Relaxed crystal structures

LiAg2CoF6 (Fm-3m), no spin, relaxed in r2SCAN+U:
{"group": "Fm-3m", "cell": {"a": 7.651}, "sites": [["Li", "4a", 0, 0, 0], ["Ag", "8c", 0.25, 0.25, 0.25], ["Co", "4b", 0.5, 0.5, 0.5], ["F", "24e", 0.2599, 0, 0]]}

Na2LiCoF6 (I4/m), relaxed in r2SCAN+U:
{"group": "I4/m", "cell": {"a": 5.255, "c": 7.614}, "sites": [["Na", "4d", 0, 0.5, 0.25], ["Li", "2a", 0, 0, 0], ["Co", "2b", 0, 0, 0.5], ["F", "4e", 0, 0, 0.2589], ["F", "8h", 0.2007, 0.3196, 0]]}

RbK2CoF6 (R-3m), no spin, relaxed in r2SCAN+U:
{"group": "R-3m", "cell": {"a": 5.748, "c": 18.566}, "sites": [["Rb", "3a", 0, 0, 0], ["K", "6c", 0, 0, 0.2138], ["Co", "3b", 0, 0, 0.5], ["F", "18h", 0.1514, 0.8486, 0.5576]]}

NaAg2CoF6 (Fm-3m), relaxed in r2SCAN+U:
{"group": "Fm-3m", "cell": {"a": 7.928}, "sites": [["Na", "4a", 0, 0, 0], ["Ag", "8c", 0.25, 0.25, 0.25], ["Co", "4b", 0.5, 0.5, 0.5], ["F", "24e", 0.2696, 0, 0]]}
